Relaxed structures from a DFT study of a Si dangling bond (backed by three O) near the interface of SiO2 on the polar faces of 4H-SiC

They can include metastable forms and reference structures, such as a clean host or a free molecule. Learned potentials proposed many of the starting structures, and made any amorphous part.

A periodic cell (C182H15O126Si240, charge +1), relaxed in HSE06:
563
Lattice="10.6704 11.089 0 -11.524 11.089 0 -0.8096 0.6209 25.9901" pbc="T T T"
C 4.064 4.633 0.514
C 3.636 15.723 0.517
C -7.928 7.623 0.639
C 3.171 7.624 0.641
C 0.973 5.299 0.735
C -4.939 6.863 0.716
C 6.158 6.863 0.716
C -2.821 9.032 0.713
C 8.274 9.032 0.714
C -3.558 12.136 0.745
C 7.539 12.135 0.745
C -6.584 12.72 0.656
C 4.511 12.722 0.659
C 0.546 16.389 0.735
C 1.89 2.38 0.772
C -1.08 3.05 0.802
C -1.91 6.068 0.814
C 0.185 8.29 0.817
C -5.788 9.816 0.79
C 5.307 9.817 0.793
C -8.776 10.56 0.77
C 2.32 10.56 0.773
C -0.67 11.203 0.783
C 10.427 11.202 0.778
C 1.463 13.47 0.775
C -1.507 14.143 0.803
C -4.489 14.979 0.792
C 6.608 14.979 0.791
C -2.339 17.156 0.819
C -0.243 19.378 0.816
Si 2.754 5.851 1.182
Si -7.893 13.985 1.243
Si 3.204 13.986 1.246
Si 2.327 16.94 1.184
Si -6.219 8.086 1.344
Si 4.878 8.086 1.345
Si -4.061 10.327 1.284
Si 7.035 10.327 1.285
Si -5.786 16.219 1.306
Si 5.313 16.218 1.308
Si 0.61 3.578 1.398
Si -2.357 4.319 1.401
Si -0.224 6.584 1.447
Si -3.241 7.321 1.359
Si 1.897 8.818 1.357
Si -1.113 9.499 1.391
Si -7.06 11.042 1.371
Si 4.037 11.043 1.373
Si -10.062 11.75 1.392
Si 1.036 11.751 1.396
Si -4.924 13.265 1.364
Si 6.173 13.264 1.364
Si 0.184 14.668 1.4
Si -2.786 15.41 1.406
Si -0.651 17.674 1.448
Si -3.669 18.412 1.361
Si 1.469 19.908 1.355
Si -1.541 20.59 1.388
Si -1.889 12.455 1.513
Si 9.208 12.454 1.511
C 2.752 5.842 3.132
C 2.324 16.931 3.132
C -3.22 7.319 3.24
C -6.22 8.072 3.224
C 4.878 8.072 3.226
C 1.906 8.805 3.241
C -4.062 10.312 3.199
C 7.034 10.312 3.2
C -7.061 11.035 3.248
C 4.036 11.036 3.25
C -4.929 13.24 3.246
C 6.168 13.24 3.247
C -7.902 13.986 3.168
C 3.195 13.987 3.171
C -5.796 16.2 3.204
C 5.301 16.2 3.204
C -3.648 18.408 3.241
C 1.479 19.893 3.24
C 0.62 3.608 3.273
C -2.361 4.357 3.271
C -0.221 6.571 3.298
C -1.097 9.521 3.268
C -10.054 11.756 3.269
C 1.043 11.757 3.272
C -1.921 12.477 3.344
C 9.176 12.476 3.343
C 0.193 14.698 3.274
C -2.788 15.445 3.274
C -0.648 17.66 3.298
C -1.524 20.61 3.267
Si 2.342 4.125 3.826
Si 4.448 6.341 3.829
Si -4.505 8.571 3.84
Si 6.591 8.572 3.841
Si -6.214 14.476 3.848
Si 4.883 14.476 3.85
Si 1.916 15.214 3.828
Si 4.021 17.43 3.829
Si 0.211 1.895 3.928
Si -0.652 4.843 3.898
Si -3.659 5.594 3.859
Si 1.498 7.071 3.857
Si -1.515 7.803 3.894
Si -7.491 9.307 3.87
Si 3.607 9.307 3.872
Si 0.619 10.025 3.887
Si -2.371 10.75 3.906
Si 8.726 10.75 3.906
Si -5.353 11.517 3.867
Si 5.744 11.518 3.868
Si -8.339 12.267 3.861
Si 2.759 12.268 3.864
Si -0.215 12.984 3.929
Si -3.226 13.722 3.898
Si 7.872 13.722 3.896
Si -1.079 15.933 3.9
Si -4.087 16.684 3.86
Si 1.071 18.16 3.857
Si -1.943 18.893 3.894
Si 0.192 21.114 3.886
C 2.343 4.125 5.736
C -3.657 5.596 5.749
C 4.452 6.344 5.731
C -4.509 8.565 5.737
C 6.588 8.566 5.739
C -6.213 14.469 5.747
C 4.884 14.469 5.748
C 1.916 15.214 5.738
C -4.084 16.685 5.75
C 4.025 17.432 5.731
C 0.2 1.896 5.799
C -0.656 4.849 5.774
C 1.493 7.073 5.75
C -1.514 7.807 5.774
C -7.491 9.304 5.762
C 3.606 9.304 5.764
C 0.62 10.029 5.779
C -2.375 10.754 5.784
C 8.722 10.754 5.784
C -5.356 11.505 5.757
C 5.741 11.505 5.758
C -8.341 12.261 5.762
C 2.756 12.262 5.764
C -0.227 12.986 5.801
C -3.229 13.72 5.775
C 7.869 13.721 5.775
C -1.082 15.938 5.776
C 1.066 18.161 5.75
C -1.941 18.896 5.774
C 0.193 21.118 5.778
Si 0.639 3.628 6.38
Si -2.371 4.361 6.374
Si 2.762 5.843 6.383
Si -0.217 6.578 6.371
Si -3.234 7.327 6.363
Si -6.214 8.066 6.371
Si 4.883 8.067 6.371
Si 1.907 8.798 6.391
Si -1.088 9.531 6.401
Si -4.084 10.276 6.396
Si 7.014 10.277 6.398
Si -7.062 11.025 6.39
Si 4.036 11.026 6.393
Si -10.043 11.756 6.404
Si 1.054 11.757 6.406
Si -1.946 12.483 6.387
Si 9.151 12.484 6.387
Si -4.94 13.226 6.378
Si 6.157 13.226 6.379
Si -7.912 13.981 6.386
Si 3.185 13.981 6.389
Si 0.213 14.717 6.383
Si -2.798 15.45 6.374
Si -5.796 16.2 6.36
Si 5.301 16.2 6.361
Si 2.335 16.932 6.384
Si -0.644 17.667 6.372
Si -3.661 18.417 6.363
Si 1.48 19.886 6.39
Si -1.515 20.62 6.4
C -0.214 6.583 8.246
C -3.238 7.333 8.237
C -5.8 16.202 8.242
C 5.297 16.201 8.244
C -0.64 17.671 8.248
C -3.664 18.423 8.238
C 0.643 3.629 8.257
C -2.368 4.358 8.251
C 2.757 5.842 8.279
C -6.213 8.064 8.265
C 4.884 8.065 8.266
C -9.192 8.797 8.28
C 1.905 8.798 8.281
C -1.088 9.536 8.283
C -4.085 10.28 8.287
C 7.012 10.281 8.288
C -7.065 11.021 8.286
C 4.032 11.022 8.289
C -10.047 11.759 8.292
C 1.051 11.76 8.295
C -1.949 12.48 8.258
C 9.148 12.48 8.258
C -4.946 13.215 8.259
C 6.152 13.216 8.261
C -7.913 13.974 8.284
C 3.185 13.975 8.287
C 0.217 14.717 8.26
C -2.795 15.447 8.252
C 2.331 16.931 8.281
C -1.515 20.624 8.284
Si -1.058 3.106 8.847
Si -1.937 6.116 8.822
Si -1.485 14.195 8.847
Si -4.535 14.947 8.832
Si 6.562 14.947 8.834
Si -2.363 17.205 8.823
Si 1.05 5.346 8.908
Si -4.935 6.831 8.887
Si -7.91 7.565 8.915
Si 3.187 7.567 8.914
Si 0.196 8.301 8.9
Si -2.802 9.045 8.9
Si -5.791 9.783 8.919
Si 5.306 9.786 8.92
Si -8.768 10.522 8.913
Si 2.33 10.524 8.916
Si -11.763 11.266 8.906
Si -0.666 11.266 8.907
Si -3.652 12.007 8.912
Si 7.446 12.008 8.915
Si -6.644 12.74 8.935
Si 4.454 12.741 8.94
Si -9.618 13.49 8.92
Si 1.482 13.49 8.925
Si -7.493 15.698 8.913
Si 3.605 15.697 8.917
Si 0.624 16.435 8.91
Si -5.362 17.921 8.886
Si -0.23 19.39 8.9
Si -3.23 20.136 8.902
C -1.047 3.094 10.707
C -1.938 6.121 10.67
C -1.475 14.182 10.708
C -4.545 14.936 10.682
C 6.553 14.937 10.683
C -2.365 17.21 10.671
C 1.048 5.342 10.816
C -4.935 6.83 10.783
C -7.907 7.566 10.821
C 3.19 7.568 10.819
C 0.191 8.295 10.79
C -2.804 9.044 10.794
C -5.791 9.782 10.823
C 5.305 9.786 10.825
C -8.773 10.523 10.802
C 2.323 10.525 10.806
C -11.769 11.273 10.796
C -0.672 11.274 10.798
C -3.65 12.011 10.821
C 7.448 12.013 10.824
C -9.622 13.497 10.824
C 1.478 13.498 10.831
C -7.49 15.697 10.818
C 3.608 15.697 10.824
C 0.622 16.431 10.82
C -5.362 17.919 10.783
C -0.236 19.383 10.79
C -3.232 20.134 10.796
C -6.649 12.738 10.863
C 4.449 12.74 10.869
Si -2.368 4.354 11.087
Si -2.796 15.443 11.086
Si -1.513 1.427 11.448
Si -5.329 5.092 11.386
Si 2.759 5.843 11.444
Si -0.262 6.561 11.392
Si -3.219 7.298 11.383
Si -9.204 8.798 11.415
Si 1.893 8.8 11.416
Si -1.088 9.542 11.391
Si -4.08 10.277 11.43
Si 7.016 10.281 11.435
Si -10.057 11.763 11.402
Si 1.04 11.765 11.408
Si -1.942 12.514 11.445
Si -4.924 13.252 11.439
Si 6.175 13.254 11.447
Si -5.758 16.182 11.38
Si -0.688 17.65 11.392
Si -3.646 18.389 11.383
Si -1.514 20.631 11.39
Si 0.6 3.622 11.453
Si -6.2 8.059 11.46
Si 4.897 8.063 11.457
Si -7.08 10.996 11.473
Si 4.017 11 11.48
Si -7.931 13.988 11.486
Si 3.171 13.99 11.499
Si 0.173 14.71 11.453
Si 2.334 16.931 11.452
C -2.362 4.338 12.81
C -2.793 15.427 12.811
C -5.284 5.08 13.266
C 2.778 5.858 13.349
C -0.291 6.53 13.292
C -3.201 7.267 13.279
C -9.224 8.794 13.29
C 1.872 8.796 13.291
C -1.087 9.557 13.262
C -4.08 10.276 13.319
C 7.015 10.281 13.324
C -10.054 11.764 13.26
C 1.039 11.767 13.268
C -5.715 16.168 13.265
C -0.718 17.619 13.294
C -3.63 18.357 13.28
C -1.513 20.645 13.26
C -1.518 1.454 13.424
C 0.561 3.628 13.412
C -6.183 8.053 13.403
C 4.915 8.059 13.399
C -7.082 10.977 13.399
C 4.012 10.983 13.407
C -1.952 12.54 13.423
C -4.912 13.265 13.376
C 6.19 13.268 13.378
C -7.954 14.006 13.442
C 0.13 14.713 13.41
C 2.352 16.945 13.358
C 3.149 14.01 13.463
Si -0.91 4.792 13.84
Si -3.464 5.434 13.786
Si -1.507 7.812 13.839
Si -1.334 15.881 13.834
Si -3.894 16.527 13.782
Si -1.933 18.902 13.839
Si -2.746 2.881 13.868
Si -6.547 6.295 13.918
Si 4.543 6.304 13.897
Si 1.414 7.07 13.886
Si -10.485 10.044 13.878
Si 0.61 10.044 13.88
Si -2.374 10.774 13.921
Si 8.725 10.778 13.917
Si -5.357 11.511 13.943
Si -8.371 12.234 13.949
Si -3.177 13.967 13.859
Si -6.197 14.496 13.932
Si 0.989 18.158 13.89
Si 0.22 1.873 13.988
Si 2.245 4.195 14.034
Si -4.438 8.522 13.952
Si 6.659 8.529 13.954
Si -7.548 9.211 14.028
Si 3.549 9.218 14.028
Si 5.738 11.522 13.96
Si 2.724 12.239 13.964
Si -0.217 12.961 13.985
Si 4.917 14.503 13.957
Si 1.814 15.284 14.04
C -2.383 4.406 15.127
C -2.809 15.492 15.123
H 1.258 7.133 15.334
H 0.827 18.23 15.338
O -6.313 6.159 15.549
O 4.771 6.177 15.535
O -1.561 7.945 15.471
O -10.43 10.212 15.525
O 0.656 10.212 15.527
O 8.734 10.519 15.55
O -1.99 19.031 15.473
O 0.426 1.656 15.649
O -4.11 8.566 15.585
O 6.991 8.564 15.589
O 3.322 8.94 15.649
O -2.37 10.52 15.56
O -5.434 11.514 15.568
O 5.637 11.538 15.577
O -8.574 12.117 15.582
O 2.495 12.129 15.596
O -6.092 14.696 15.574
O 5.08 14.717 15.588
O 2.036 4.478 15.663
O -7.777 8.938 15.65
O -0.047 12.737 15.659
O 1.556 15.565 15.661
Si -2.614 9.002 16.114
Si -3.036 20.101 16.108
H -2.4 4.445 16.212
Si -9.997 11.631 16.208
Si 1.074 11.633 16.215
H -2.814 15.542 16.208
Si -6.398 16.002 16.466
Si 4.753 16.001 16.515
H -1.125 13.136 16.985
H -0.701 1.754 17.076
Si 2.394 5.15 17.1
O 2.407 6.764 17.093
Si -8.035 8.237 17.103
Si 3.061 8.252 17.105
Si -5.329 11.79 17.126
Si 5.784 11.846 17.139
Si 1.969 16.218 17.092
O 1.999 17.833 17.089
O -4.098 12.843 17.349
O 7.025 12.853 17.337
O 3.448 15.661 17.406
O -7.633 15.725 17.451
O -5.187 16.298 17.514
O -4.829 5.275 17.647
O -2.355 8.96 17.686
O -6.66 12.526 17.7
O 4.455 12.572 17.728
O -2.754 20.058 17.679
O -6.578 8.175 17.792
O 4.516 8.166 17.796
O -9.864 11.491 17.812
O 1.163 11.504 17.822
O -1.073 1.532 17.939
O -5.047 10.392 17.88
O 6.03 10.409 17.859
O -1.485 13.312 17.873
O -9.028 9.087 18.062
O 2.082 9.125 18.054
O 1.506 4.582 18.324
O 1.078 15.676 18.336
Si 8.191 13.232 18.387
Si -2.971 13.291 18.383
O -2.37 3.765 18.509
Si -5.531 9.037 18.644
Si 5.543 9.074 18.633
O -2.145 6.474 18.669
O -3.334 14.965 18.721
O -2.521 17.658 18.839
Si -2.704 7.975 18.915
Si -9.623 10.316 18.928
Si 1.47 10.334 18.935
Si -4.966 15.582 18.92
O -4.315 8.055 19.031
O -4.751 19.186 19.02
Si -3.149 19.185 18.957
Si -6.996 13.241 19.109
Si 4.137 13.312 19.135
Si -5.206 5.039 19.245
O -8.51 13.714 19.278
O 2.574 13.696 19.282
O -5.99 14.494 19.357
O 5.061 14.579 19.419
Si -2.384 5.072 19.463
Si 1.89 3.723 19.655
H -6.25 5.94 19.726
O 0.061 10.022 19.655
Si 1.479 14.804 19.655
Si -2.83 16.357 19.705
O -0.355 21.118 19.666
O -3.232 12.525 19.758
O 7.773 12.53 19.785
O -6.237 9.518 20
O 4.832 9.545 19.988
O -3.856 5.23 20.117
O -8.58 10.657 20.145
O -4.402 16.485 20.143
O 0.547 3.006 20.196
O -2.042 8.57 20.249
O 2.502 10.686 20.152
O -6.543 12.211 20.244
O 0.127 14.088 20.209
O 4.549 12.246 20.264
O -2.53 19.8 20.291
O -1.273 4.879 20.612
Si -7.038 10.734 20.668
Si 4.054 10.773 20.667
O -1.727 15.881 20.704
Si -0.995 9.65 20.818
Si -1.418 20.832 20.849
O 2.457 4.665 20.869
O 2.017 15.75 20.882
Si -0.502 3.622 21.285
O -1.846 10.934 21.326
Si -2.819 12.213 21.299
Si 8.26 12.285 21.299
O 9.31 11.045 21.367
Si -0.881 14.625 21.352
O -1.574 2.517 21.731
O 1.078 6.698 21.764
O -1.956 13.513 21.754
O 0.611 17.766 21.767
O -0.225 8.992 22.071
O -0.663 20.091 22.072
Si 1.679 5.25 22.177
O -6.575 10.684 22.215
O 4.526 10.696 22.214
O -4.181 12.027 22.163
O 6.932 12.038 22.21
Si 1.254 16.337 22.191
O 0.432 4.227 22.48
O 0.027 15.282 22.521
Si 0.212 7.617 22.775
Si -0.229 18.717 22.776
Si -5.469 11.53 23.062
Si 5.631 11.539 23.067
O -1.11 6.776 23.221
O -1.553 17.868 23.219
O 2.554 5.495 23.51
O 2.129 16.606 23.515
O -6.291 12.667 23.825
O 4.803 12.667 23.841
O 0.726 19.002 24.049
O -2.261 4.46 24.129
O 1.156 7.909 24.058
O -2.68 15.543 24.118
O -7.394 14.789 24.242
O 3.682 14.789 24.238
O -1.342 2.029 24.332
O -6.01 5.994 24.332
O -7.16 8.182 24.287
O 3.938 8.184 24.289
O -4.422 8.255 24.304
O -8.72 10.112 24.347
O 2.378 10.112 24.35
O -4.911 10.661 24.282
O 6.171 10.655 24.293
O -1.767 13.119 24.34
O -6.438 17.084 24.329
O -4.845 19.34 24.304
O -2.379 10.38 24.358
O -11.093 11.254 24.351
O 0.004 11.257 24.351
O -8.882 12.664 24.378
O 2.208 12.667 24.381
O -2.808 21.465 24.359
Si -1.501 5.872 24.496
Si -1.931 16.962 24.501
Si -7.832 16.263 24.623
Si 3.265 16.265 24.628
Si -5.776 7.516 24.842
Si 5.321 7.517 24.841
Si -8.654 8.561 24.783
Si 2.445 8.561 24.785
Si -7.434 13.292 24.762
Si 3.658 13.293 24.765
Si -3.775 9.677 24.852
Si 7.316 9.679 24.851
Si -9.594 11.322 24.921
Si 1.504 11.321 24.923
Si -1.459 11.629 24.916
Si 9.635 11.63 24.907
Si -2.297 3.12 25.07
Si -2.724 14.21 25.076
O -0.094 5.664 25.315
O -0.522 16.762 25.312
O -2.537 6.766 25.372
O -4.075 13.235 25.358
O 7.024 13.231 25.36
O -2.975 17.842 25.375
H 0.997 3.01 25.668
H -0.644 8.865 25.713
H -6.629 10.446 25.688
H 4.468 10.448 25.691
H 0.572 14.098 25.671
H -5.268 15.589 25.689
H 5.829 15.587 25.688
H -1.073 19.955 25.712
